Relaxed surfaces of K2MgC2O6 (R-3m)

Miller indices refer to the conventional cell with roughly a = 5.2 Å, c = 17.1 Å. A slab's termination, or an adsorbate's site, needn't be the most stable one. Unless it was free, the lattice is the bulk crystal's, which may come from another functional.

A (11-20) slab (10 C, 10 K, 5 Mg and 30 O atoms), relaxed in r2SCAN+rVV10:
55
Lattice="6.3603 0 0 2.2145 7.8689 0 0 0 28.0613" pbc="T T F"
O 5.073 0.761 7.769
O 3.502 7.108 7.769
K 1.119 1.77 8.44
K 7.456 6.099 8.44
C 4.588 1.084 8.869
C 3.987 6.785 8.869
O 3.78 2.124 8.963
O 4.795 5.745 8.963
Mg 4.287 3.934 9.381
O 4.843 0.421 9.971
O 3.732 7.448 9.971
O 5.933 3.618 10.315
O 2.642 4.251 10.315
Mg 0 0 11.394
K 3.064 1.653 11.475
O 6.838 1.975 11.485
C 6.17 3.067 11.456
C 2.405 4.802 11.456
O 1.737 5.894 11.485
K 5.511 6.216 11.475
O 5.782 3.642 12.539
O 2.793 4.227 12.539
O 4.898 0.277 12.914
O 3.677 7.591 12.914
C 4.586 0.831 14.031
O 3.894 1.928 14.031
K 1.157 2.203 14.031
Mg 4.287 3.934 14.031
K 7.418 5.666 14.031
O 4.681 5.941 14.031
C 3.988 7.038 14.031
O 4.898 0.277 15.147
O 3.677 7.591 15.147
O 5.782 3.642 15.522
O 2.793 4.227 15.522
K 3.064 1.653 16.586
O 6.838 1.975 16.576
C 6.17 3.067 16.605
C 2.405 4.802 16.605
O 1.737 5.894 16.576
K 5.511 6.216 16.586
Mg 0 0 16.667
O 5.933 3.618 17.746
O 2.642 4.251 17.746
O 4.843 0.421 18.091
O 3.732 7.448 18.091
Mg 4.287 3.934 18.68
O 3.78 2.124 19.098
O 4.795 5.745 19.098
C 4.588 1.084 19.192
C 3.987 6.785 19.192
K 1.119 1.77 19.621
K 7.456 6.099 19.621
O 5.073 0.761 20.292
O 3.502 7.108 20.292

A (11-20) slab (14 C, 14 K, 7 Mg and 42 O atoms), relaxed in r2SCAN+rVV10 with the first 29 atoms held:
77
Lattice="6.3603 0 0 2.2145 7.8689 0 0 0 33.1964" pbc="T T F"
C 4.605 0.751 14.031
O 3.985 1.88 14.031
K 1.146 2.28 14.031
Mg 4.287 3.934 14.031
K 7.428 5.589 14.031
O 4.59 5.989 14.031
C 3.97 7.118 14.031
O 4.886 0.171 15.146
O 3.689 7.698 15.146
O 5.762 3.764 15.483
O 2.813 4.105 15.483
Mg 0 0 16.598
K 3.141 1.655 16.598
O 6.663 2.054 16.598
C 6.043 3.184 16.598
C 2.532 4.685 16.598
O 1.912 5.814 16.598
K 5.434 6.214 16.598
O 5.762 3.764 17.714
O 2.813 4.105 17.714
O 4.886 0.171 18.05
O 3.689 7.698 18.05
C 4.605 0.751 19.166
O 3.985 1.88 19.166
K 1.146 2.28 19.166
Mg 4.287 3.934 19.166
K 7.428 5.589 19.166
O 4.59 5.989 19.166
C 3.97 7.118 19.166
O 5.081 0.758 7.777
O 3.494 7.111 7.777
K 1.124 1.777 8.452
K 7.451 6.092 8.452
C 4.595 1.078 8.877
C 3.98 6.791 8.877
O 3.788 2.119 8.975
O 4.786 5.75 8.975
Mg 4.287 3.934 9.376
O 4.845 0.409 9.977
O 3.73 7.46 9.977
O 5.94 3.626 10.3
O 2.635 4.243 10.3
Mg 0 0 11.396
C 6.161 3.087 11.449
C 2.413 4.782 11.449
K 3.066 1.639 11.488
O 6.811 1.986 11.501
O 1.764 5.883 11.501
K 5.509 6.23 11.488
O 5.775 3.685 12.522
O 2.8 4.184 12.522
O 4.892 0.183 12.915
O 3.683 7.686 12.915
O 4.892 0.183 20.281
O 3.683 7.686 20.281
O 5.775 3.685 20.674
O 2.8 4.184 20.674
K 3.066 1.639 21.709
O 6.811 1.986 21.695
C 6.161 3.087 21.747
C 2.413 4.782 21.747
O 1.764 5.883 21.695
K 5.509 6.23 21.709
Mg 0 0 21.801
O 5.94 3.626 22.897
O 2.635 4.243 22.897
O 4.845 0.409 23.219
O 3.73 7.46 23.219
Mg 4.287 3.934 23.82
O 3.788 2.119 24.221
O 4.786 5.75 24.221
C 4.595 1.078 24.319
C 3.98 6.791 24.319
K 1.124 1.777 24.745
K 7.451 6.092 24.745
O 5.081 0.758 25.419
O 3.494 7.111 25.419
